Relaxed structures from a DFT study of these cases:
- HfCl4 adsorbed on a full inhibitor layer of acetylacetone (enol) (bound by Hacac + OH* → C5H7O2* + H2O; 3.0 per nm²) on hydroxylated monoclinic ZrO2(-111), with 4.5 bridging OH per nm²
- the reaction O-H* + HfCl4 → O-HfCl3* + HCl at a full inhibitor layer of acetylacetone (enol) (bound by Hacac + OH* → C5H7O2* + H2O; 3.0 per nm²) on hydroxylated monoclinic ZrO2(-111), with 4.5 bridging OH per nm²
- HfCl4 adsorbed on a full inhibitor layer of acetylacetone (enol) (bound by Hacac + OH* → C5H7O2* + H2O; 3.0 per nm²), less one molecule per cell, on hydroxylated monoclinic ZrO2(-111), with 4.5 bridging OH per nm²
- the reaction O-H* + HfCl4 → O-HfCl3* + HCl at a full inhibitor layer of acetylacetone (enol) (bound by Hacac + OH* → C5H7O2* + H2O; 3.0 per nm²), less one molecule per cell, on hydroxylated monoclinic ZrO2(-111), with 4.5 bridging OH per nm²

They can include metastable forms and reference structures, such as a clean host or a free molecule. Learned potentials proposed many of the starting structures, and made any amorphous part.

A slab (C15Cl4H30HfO81Zr36), relaxed in r2SCAN+rVV10 with the first 45 atoms held:
167
Lattice="11.9703 0 0 -4.9808 11.1149 0 0 0 27.5" pbc="T T F"
H 0.136 2.003 6.001
H 6.455 5.707 6.001
H 0.808 9.414 6
H 7.439 2.711 6.131
H 1.79 6.416 6.131
H -3.862 10.115 6.135
O -0.314 2.757 6.399
O 6.005 6.461 6.4
O 0.357 10.167 6.4
O 7.946 3.331 6.665
O 2.297 7.037 6.664
O -3.355 10.739 6.665
O 10.665 0.424 7.316
O 5.014 4.129 7.315
O -0.636 7.834 7.316
O 4.149 0.677 7.63
O 8.146 0.699 7.563
Zr 9.684 2.355 7.648
O -1.501 4.382 7.631
O 2.496 4.404 7.561
Zr 4.033 6.059 7.648
O -3.155 8.109 7.562
O 4.819 8.087 7.63
Zr -1.617 9.764 7.647
Zr 3.741 2.632 8.046
Zr -1.91 6.337 8.046
Zr 4.411 10.042 8.046
Zr 6.226 0.108 8.101
Zr 0.575 3.813 8.1
Zr 6.894 7.518 8.101
O 1.751 2.014 8.175
O 8.07 5.719 8.178
O 2.42 9.424 8.178
Zr 0.501 0.4 8.405
Zr 6.821 4.106 8.405
Zr 1.17 7.811 8.405
O 5.89 2.14 8.743
O 0.24 5.845 8.743
O 6.559 9.55 8.743
O -0.659 2.231 9.026
O 5.661 5.936 9.027
O 0.01 9.641 9.027
O 8.57 3.07 9.241
O 2.919 6.775 9.241
O -2.731 10.48 9.241
O 3.809 3.025 9.985
O -1.857 6.705 9.981
O 4.47 10.424 9.982
O 6.677 0.196 10.319
O 1.033 3.898 10.315
O 7.348 7.594 10.312
O 0.243 0.311 10.548
O 6.566 4.025 10.542
O 0.909 7.725 10.543
Zr -0.092 5.735 10.843
Zr 6.224 9.445 10.844
Zr 5.552 2.045 10.866
O 4.248 0.469 11.031
O -1.401 4.166 11.048
O 4.916 7.872 11.026
Zr -0.264 2.335 11.179
Zr 6.043 6.038 11.166
Zr 0.388 9.756 11.19
Zr 8.63 3.534 11.261
Zr 2.967 7.268 11.251
Zr -2.672 10.965 11.259
O 9.748 1.72 11.422
O 4.099 5.452 11.434
O -1.566 9.137 11.411
Zr 8.421 0.158 11.567
Zr 2.798 3.859 11.578
Zr -2.872 7.564 11.561
O 1.821 1.87 11.849
O 8.115 5.551 11.884
O 2.452 9.283 11.862
O 7.305 2 12.093
O 1.658 5.701 12.081
O -3.999 9.394 12.09
O -1.117 6.631 12.419
O 5.182 10.273 12.435
O 4.56 2.935 12.459
O -0.197 2.783 13.183
O 6.14 6.557 13.204
O 0.434 10.204 13.216
O -2.302 11.046 13.439
O 8.975 3.622 13.482
O 3.295 7.382 13.451
O 8.102 0.063 13.666
O 2.46 3.761 13.674
O -3.218 7.456 13.661
Zr 1.551 1.742 13.991
Zr 7.87 5.435 13.999
Zr 2.166 9.194 14.01
O 0.221 0.156 14.104
Zr -3.568 9.475 14.246
Zr 7.712 2.049 14.316
O 6.577 3.9 14.281
Zr 2.052 5.756 14.253
O 0.908 7.566 14.259
Zr -1.103 6.999 14.37
Zr 5.245 10.716 14.373
Zr 4.569 3.322 14.455
O 0.099 5.173 14.615
O 5.779 1.487 14.703
Zr 4.999 7.309 14.728
Zr -1.251 3.596 14.806
O 4.121 5.375 14.796
O 6.508 8.878 14.834
O 9.81 1.536 14.889
O -1.564 8.95 14.911
Zr -0.659 11.01 14.897
O 3.312 1.788 15.095
O -2.365 5.485 15.091
O 3.976 9.171 15.104
O 0.523 2.547 15.65
O 1.106 9.951 15.655
O 6.755 6.243 15.872
O -2.992 10.666 16.035
H 7.302 7.02 16.1
O 8.092 2.706 16.345
H 0.974 2.916 16.414
O 2.16 6.225 16.359
H 1.255 9.987 16.601
H 11.522 0.7 16.747
O -1.345 3.85 16.947
H -0.244 7.874 16.907
H 6.688 10.046 17.01
C 1.508 0.017 17.128
H 7.821 0.007 17.065
O 4.42 0.11 17.114
H -0.267 6.084 17.121
O 4.64 7.295 17.091
Cl 5.003 3.803 17.203
C 1.666 7.018 17.205
C 7.027 11.029 17.34
H 6.471 1.089 17.386
C 8.398 2 17.368
C 0.188 7.02 17.452
C 7.492 0.857 17.678
C 3.848 8.073 17.803
C 2.476 7.945 17.891
H 4.635 10.019 17.868
C 10.486 3.178 18.012
Hf 6.118 5.877 17.967
C 3.717 0.53 18.087
C 2.317 0.583 18.105
C 9.5 2.207 18.195
Cl 7.693 7.76 18.204
H 11.736 0.059 18.383
H -0.05 7.19 18.503
H 1.978 8.613 18.583
C 4.495 9.182 18.558
H 7.541 0.557 18.724
H 0.468 3.661 18.759
H 5.476 8.894 18.925
H 1.838 0.935 19.008
H 9.531 1.635 19.113
H 5.108 1.781 19.111
C -0.544 3.5 19.136
Cl 7.692 4.597 19.158
C 4.459 0.931 19.33
H 3.868 9.52 19.38
H 5.097 0.103 19.647
H -0.877 4.439 19.589
H -0.541 2.735 19.909
Cl 4.762 6.135 19.898
H 3.787 1.199 20.141

A slab (C15H30O81Zr36), relaxed in r2SCAN+rVV10 with the first 45 atoms held:
162
Lattice="11.9703 0 0 -4.9808 11.1149 0 0 0 27.5" pbc="T T F"
H 0.136 2.003 6.001
H 6.455 5.707 6.001
H 0.808 9.414 6
H 7.439 2.711 6.131
H 1.79 6.416 6.131
H -3.862 10.115 6.135
O -0.314 2.757 6.399
O 6.005 6.461 6.4
O 0.357 10.167 6.4
O 7.946 3.331 6.665
O 2.297 7.037 6.664
O -3.355 10.739 6.665
O 10.665 0.424 7.316
O 5.014 4.129 7.315
O -0.636 7.834 7.316
O 4.149 0.677 7.63
O 8.146 0.699 7.563
Zr 9.684 2.355 7.648
O -1.501 4.382 7.631
O 2.496 4.404 7.561
Zr 4.033 6.059 7.648
O -3.155 8.109 7.562
O 4.819 8.087 7.63
Zr -1.617 9.764 7.647
Zr 3.741 2.632 8.046
Zr -1.91 6.337 8.046
Zr 4.411 10.042 8.046
Zr 6.226 0.108 8.101
Zr 0.575 3.813 8.1
Zr 6.894 7.518 8.101
O 1.751 2.014 8.175
O 8.07 5.719 8.178
O 2.42 9.424 8.178
Zr 0.501 0.4 8.405
Zr 6.821 4.106 8.405
Zr 1.17 7.811 8.405
O 5.89 2.14 8.743
O 0.24 5.845 8.743
O 6.559 9.55 8.743
O -0.659 2.231 9.026
O 5.661 5.936 9.027
O 0.01 9.641 9.027
O 8.57 3.07 9.241
O 2.919 6.775 9.241
O -2.731 10.48 9.241
O 3.805 3.012 9.981
O -1.85 6.715 9.978
O 4.47 10.434 9.98
O 6.679 0.193 10.314
O 1.027 3.897 10.307
O 7.346 7.597 10.316
O 0.243 0.316 10.542
O 6.564 4.02 10.544
O 0.912 7.725 10.545
Zr 5.565 2.034 10.849
Zr -0.095 5.736 10.841
Zr 6.221 9.448 10.844
O 4.25 0.467 11.039
O -1.408 4.164 11.029
O 4.919 7.874 11.028
Zr -0.274 2.335 11.167
Zr 6.042 6.042 11.187
Zr 0.393 9.746 11.191
Zr 8.622 3.544 11.271
Zr 2.976 7.268 11.259
Zr -2.671 10.964 11.256
O 9.748 1.729 11.435
O 4.092 5.445 11.421
O -1.56 9.136 11.425
Zr 8.422 0.163 11.567
Zr 2.783 3.865 11.554
Zr -2.876 7.561 11.555
O 1.81 1.867 11.852
O 8.108 5.556 11.885
O 2.471 9.283 11.865
O 7.301 1.995 12.102
O 1.659 5.697 12.079
O -3.999 9.409 12.083
O 4.564 2.946 12.427
O -1.13 6.586 12.415
O 5.187 10.302 12.424
O -0.189 2.848 13.178
O 6.1 6.505 13.224
O 0.451 10.211 13.206
O 8.954 3.615 13.501
O 3.354 7.358 13.464
O -2.309 11.052 13.461
O 2.459 3.767 13.645
O -3.201 7.477 13.636
O 8.11 0.063 13.673
Zr 1.545 1.762 13.991
Zr 7.851 5.465 14.033
Zr 2.205 9.169 14.009
O 0.221 0.201 14.123
O 0.896 7.582 14.083
Zr 2.086 5.774 14.242
Zr -3.588 9.47 14.245
Zr 7.721 2.038 14.346
Zr 4.572 3.296 14.378
O 6.591 3.854 14.39
Zr -1.081 7.029 14.352
Zr 5.235 10.725 14.365
O 5.749 1.46 14.655
O 6.463 8.939 14.747
Zr -1.24 3.615 14.787
O 0.189 5.22 14.8
Zr -0.629 11.002 14.845
O 9.792 1.582 14.927
O 4.107 5.267 14.929
Zr 5.031 7.299 14.864
O -1.556 8.956 14.917
O -2.311 5.488 15.043
O 3.299 1.802 15.11
O 3.982 9.199 15.126
O 0.498 2.545 15.692
O 6.84 6.341 15.664
O 1.103 9.903 15.66
O 2.474 6.816 16.134
O -3.135 10.516 16.132
H 1.022 3.034 16.332
O 7.829 2.302 16.513
H 1.42 10.125 16.536
H 6.922 6.204 16.609
H 11.398 0.625 16.829
O -1.662 3.749 16.902
H 0.067 8 16.871
O 4.324 0.166 17.07
H 0.161 6.243 17.146
O 4.977 7.493 17.099
H 6.53 9.98 17.129
C 2.024 7.29 17.224
C -3.597 11.057 17.184
H 3.112 10.762 17.417
C 6.901 10.962 17.438
C 0.547 7.213 17.473
C 8.249 1.746 17.57
H 6.54 0.467 17.719
C 7.6 0.454 17.978
C 3.61 0.708 17.967
C 10.262 3.159 18.016
C 2.214 0.63 18.074
C 4.279 7.903 18.067
C 2.875 7.87 18.166
C 9.296 2.216 18.377
H 11.627 0.039 18.479
H 0.291 7.39 18.517
H 5.023 2.193 18.565
H 0.349 3.199 18.551
H 1.752 1.088 18.938
H 7.727 0.242 19.04
C 4.357 1.465 19.036
C -0.609 3.492 18.99
H -0.577 4.574 19.137
H 2.435 8.246 19.081
H 6.103 8.376 19.092
H 9.432 1.719 19.329
C 5.031 8.454 19.257
H 4.766 9.503 19.413
H 4.989 0.772 19.596
H 3.69 1.975 19.729
H -0.728 2.995 19.952
H 4.758 7.915 20.167

A slab (C15Cl3H29HfO81Zr36), relaxed in r2SCAN+rVV10 with the first 45 atoms held:
165
Lattice="11.9703 0 0 -4.9808 11.1149 0 0 0 27.5" pbc="T T F"
H 0.136 2.003 6.001
H 6.455 5.707 6.001
H 0.808 9.414 6
H 7.439 2.711 6.131
H 1.79 6.416 6.131
H -3.862 10.115 6.135
O -0.314 2.757 6.399
O 6.005 6.461 6.4
O 0.357 10.167 6.4
O 7.946 3.331 6.665
O 2.297 7.037 6.664
O -3.355 10.739 6.665
O 10.665 0.424 7.316
O 5.014 4.129 7.315
O -0.636 7.834 7.316
O 4.149 0.677 7.63
O 8.146 0.699 7.563
Zr 9.684 2.355 7.648
O -1.501 4.382 7.631
O 2.496 4.404 7.561
Zr 4.033 6.059 7.648
O -3.155 8.109 7.562
O 4.819 8.087 7.63
Zr -1.617 9.764 7.647
Zr 3.741 2.632 8.046
Zr -1.91 6.337 8.046
Zr 4.411 10.042 8.046
Zr 6.226 0.108 8.101
Zr 0.575 3.813 8.1
Zr 6.894 7.518 8.101
O 1.751 2.014 8.175
O 8.07 5.719 8.178
O 2.42 9.424 8.178
Zr 0.501 0.4 8.405
Zr 6.821 4.106 8.405
Zr 1.17 7.811 8.405
O 5.89 2.14 8.743
O 0.24 5.845 8.743
O 6.559 9.55 8.743
O -0.659 2.231 9.026
O 5.661 5.936 9.027
O 0.01 9.641 9.027
O 8.57 3.07 9.241
O 2.919 6.775 9.241
O -2.731 10.48 9.241
O 3.8 3.011 9.982
O -1.856 6.716 9.981
O 4.473 10.416 9.985
O 6.679 0.196 10.316
O 1.032 3.892 10.318
O 7.342 7.6 10.311
O 0.245 0.314 10.549
O 6.564 4.019 10.542
O 0.907 7.719 10.537
Zr 5.557 2.034 10.845
Zr -0.093 5.741 10.852
Zr 6.221 9.449 10.863
O 4.251 0.462 11.047
O -1.401 4.178 11.04
O 4.913 7.866 11.049
Zr 0.388 9.751 11.15
Zr -0.271 2.336 11.197
Zr 6.048 6.034 11.157
Zr 8.632 3.562 11.26
Zr 2.974 7.234 11.257
Zr -2.68 10.956 11.272
O 9.738 1.737 11.414
O 4.095 5.423 11.42
O -1.559 9.148 11.406
Zr 8.45 0.155 11.574
Zr 2.771 3.853 11.571
Zr -2.876 7.577 11.563
O 2.453 9.262 11.832
O 1.812 1.849 11.879
O 8.112 5.583 11.87
O 7.308 1.997 12.091
O 1.651 5.695 12.098
O -3.994 9.405 12.088
O 4.525 2.892 12.429
O -1.097 6.673 12.421
O 5.212 10.316 12.455
O -0.212 2.77 13.191
O 6.095 6.502 13.184
O 0.439 10.173 13.213
O 8.984 3.676 13.447
O 3.3 7.33 13.484
O -2.32 11.024 13.522
O 8.101 0.044 13.652
O 2.458 3.75 13.675
O -3.21 7.472 13.664
Zr 2.133 9.153 13.941
Zr 1.526 1.747 14.027
Zr 7.848 5.459 14.016
O 6.529 3.889 14.124
Zr 7.726 2.065 14.242
O 0.253 0.131 14.277
Zr 2.035 5.71 14.342
Zr -3.568 9.448 14.319
Zr 4.565 3.3 14.372
Zr -1.092 6.996 14.381
O 0.94 7.536 14.416
Zr 5.258 10.741 14.446
O 0.059 5.146 14.553
O 5.819 1.493 14.746
Zr 5.052 7.263 14.741
O 6.394 8.843 14.653
O 9.751 1.585 14.832
Zr -1.324 3.599 14.864
O 4.128 5.288 14.92
O -1.491 8.974 14.916
Zr -0.559 10.993 14.878
O 3.333 1.758 15.09
O -2.376 5.54 15.131
O 3.867 9.179 15.153
O 0.433 2.513 15.655
O 6.714 6.244 15.718
O 1.446 9.962 15.753
O 8.252 3.227 16.05
H 0.251 1.992 16.444
H 7.236 6.671 16.403
O -3.412 9.895 16.382
O 2.043 5.623 16.485
H 5.81 4.392 16.862
O 4.12 0.028 16.969
O -1.266 3.911 17.032
O 4.04 7.631 17.044
Hf 2.922 9.642 16.993
H 5.96 2.611 17.051
C 7.786 3.714 17.135
H 2.516 2.978 17.178
Cl 5.386 10.585 17.177
C 6.318 3.582 17.401
C 2.576 5.071 17.491
H 6.982 8.304 17.552
C -3.212 9.474 17.566
H 8.522 7.382 17.656
H 1.019 3.657 17.779
C 2.102 3.708 17.884
C -1.969 4.472 17.93
C 8.606 4.398 18.033
C 7.976 8.273 17.999
Cl 7.572 0.643 18.061
C 4.143 6.91 18.123
C -1.27 10.923 18.146
C 3.565 5.67 18.292
H 6.09 3.69 18.46
H -0.565 5.979 18.468
C -2.322 10.051 18.463
Cl 1.619 8.511 18.671
H 2.418 3.44 18.891
H 8.142 4.828 18.911
H 4.758 1.472 18.956
C -1.199 5.24 18.967
H 7.896 8.202 19.082
H 5.234 8.502 19.07
H 3.815 5.151 19.208
C 4.436 0.48 19.269
C 4.936 7.474 19.266
H 5.835 6.871 19.423
H -0.529 4.561 19.5
H -2.416 9.768 19.503
H 0.361 11.028 19.495
H -1.845 5.741 19.686
H 3.817 0.539 20.163
H 4.346 7.429 20.182

A slab (C15Cl4H30HfO81Zr36), relaxed in r2SCAN+rVV10 with the first 45 atoms held:
167
Lattice="11.9703 0 0 -4.9808 11.1149 0 0 0 27.5" pbc="T T F"
H 0.136 2.003 6.001
H 6.455 5.707 6.001
H 0.808 9.414 6
H 7.439 2.711 6.131
H 1.79 6.416 6.131
H -3.862 10.115 6.135
O -0.314 2.757 6.399
O 6.005 6.461 6.4
O 0.357 10.167 6.4
O 7.946 3.331 6.665
O 2.297 7.037 6.664
O -3.355 10.739 6.665
O 10.665 0.424 7.316
O 5.014 4.129 7.315
O -0.636 7.834 7.316
O 4.149 0.677 7.63
O 8.146 0.699 7.563
Zr 9.684 2.355 7.648
O -1.501 4.382 7.631
O 2.496 4.404 7.561
Zr 4.033 6.059 7.648
O -3.155 8.109 7.562
O 4.819 8.087 7.63
Zr -1.617 9.764 7.647
Zr 3.741 2.632 8.046
Zr -1.91 6.337 8.046
Zr 4.411 10.042 8.046
Zr 6.226 0.108 8.101
Zr 0.575 3.813 8.1
Zr 6.894 7.518 8.101
O 1.751 2.014 8.175
O 8.07 5.719 8.178
O 2.42 9.424 8.178
Zr 0.501 0.4 8.405
Zr 6.821 4.106 8.405
Zr 1.17 7.811 8.405
O 5.89 2.14 8.743
O 0.24 5.845 8.743
O 6.559 9.55 8.743
O -0.659 2.231 9.026
O 5.661 5.936 9.027
O 0.01 9.641 9.027
O 8.57 3.07 9.241
O 2.919 6.775 9.241
O -2.731 10.48 9.241
O 3.809 3.027 9.973
O -1.851 6.734 9.992
O 4.468 10.428 9.974
O 6.673 0.18 10.3
O 1.023 3.894 10.315
O 7.359 7.602 10.319
O 0.241 0.305 10.548
O 6.575 4.034 10.55
O 0.913 7.735 10.538
Zr 5.558 2.033 10.834
Zr -0.11 5.751 10.862
Zr 6.238 9.438 10.851
O 4.244 0.463 11.04
O -1.405 4.169 11.031
O 4.915 7.876 11.011
Zr -0.275 2.329 11.172
Zr 6.056 6.056 11.182
Zr 0.394 9.745 11.158
Zr 8.626 3.56 11.268
Zr 2.979 7.265 11.255
Zr -2.686 10.941 11.272
O 9.741 1.727 11.424
O 4.103 5.443 11.441
O -1.545 9.144 11.432
Zr 8.421 0.157 11.545
Zr 2.773 3.874 11.543
Zr -2.856 7.575 11.609
O 1.819 1.851 11.856
O 8.138 5.591 11.898
O 2.446 9.275 11.888
O 7.297 1.988 12.066
O 1.659 5.718 12.065
O -4.001 9.386 12.113
O 4.533 2.897 12.406
O 5.154 10.288 12.407
O -1.099 6.62 12.467
O -0.2 2.798 13.175
O 6.141 6.587 13.184
O 0.469 10.263 13.201
O 8.991 3.608 13.452
O 3.317 7.361 13.471
O -2.313 11.002 13.496
O 2.453 3.785 13.627
O 8.084 0.079 13.659
O -3.085 7.564 13.746
Zr 1.53 1.751 13.979
Zr 7.837 5.479 14.029
Zr 2.178 9.165 14.021
O 0.194 0.175 14.051
O 6.579 3.883 14.127
O 0.903 7.589 14.227
Zr 7.761 2.073 14.262
Zr 4.59 3.358 14.325
Zr 2.087 5.771 14.255
Zr 5.202 10.729 14.337
Zr -3.644 9.483 14.423
Zr -1.069 6.966 14.472
O 0.147 5.177 14.627
Zr 4.4 0.026 14.719
O 6.414 8.948 14.7
O 5.818 1.527 14.763
Zr -1.26 3.593 14.803
O 4.158 5.283 14.836
Zr 5.032 7.315 14.837
O 9.778 1.564 14.924
O 3.334 1.847 15.041
O -2.341 5.43 15.036
O 3.924 9.224 15.087
O -1.39 9.121 15.237
O 0.497 2.548 15.623
O 6.723 6.198 15.658
O 0.956 9.876 15.811
O -3.321 10.879 16.1
O 8.01 2.86 16.268
O 2.537 6.521 16.261
H 0.874 2.886 16.437
H 7.207 6.648 16.37
H 1.551 10.192 16.506
H 11.147 0.786 16.902
Cl -3.413 8.172 16.92
O -1.32 3.813 16.977
O 5.034 7.755 16.964
O 4.077 0.147 17.069
C 1.212 0.305 17.145
H 2.61 3.862 17.085
Cl -0.45 6.763 17.14
H 6.481 1.02 17.192
H 8.068 0.229 17.267
H 1.043 4.688 17.29
Hf -0.833 9.128 17.282
H 6.488 10.183 17.307
C 8.18 2.311 17.406
C 2.785 5.938 17.374
C 11.753 0.105 17.516
C 2.075 4.646 17.64
C 7.452 1.039 17.683
C 3.446 1.012 17.847
C 2.08 1.099 17.932
H 4.971 2.464 18.108
C 10.197 3.555 18.13
C 4.686 7.356 18.11
C 3.688 6.394 18.327
C 9.053 2.791 18.379
H 11.562 0.337 18.563
Cl 1.24 9.227 18.61
H 7.346 0.826 18.744
H 1.661 1.695 18.731
C 4.325 1.828 18.722
H 2.1 4.377 18.695
H 6.485 8.02 19.053
H -0.708 5.063 19.194
H 4.974 1.158 19.291
H -0.011 3.456 19.327
C -0.955 4.007 19.307
H 3.626 5.957 19.314
C 5.419 7.95 19.273
H 8.923 2.418 19.387
H 3.751 2.454 19.402
H 5.043 8.968 19.417
Cl -1.905 9.421 19.419
H -1.475 3.851 20.248
H 5.252 7.396 20.195
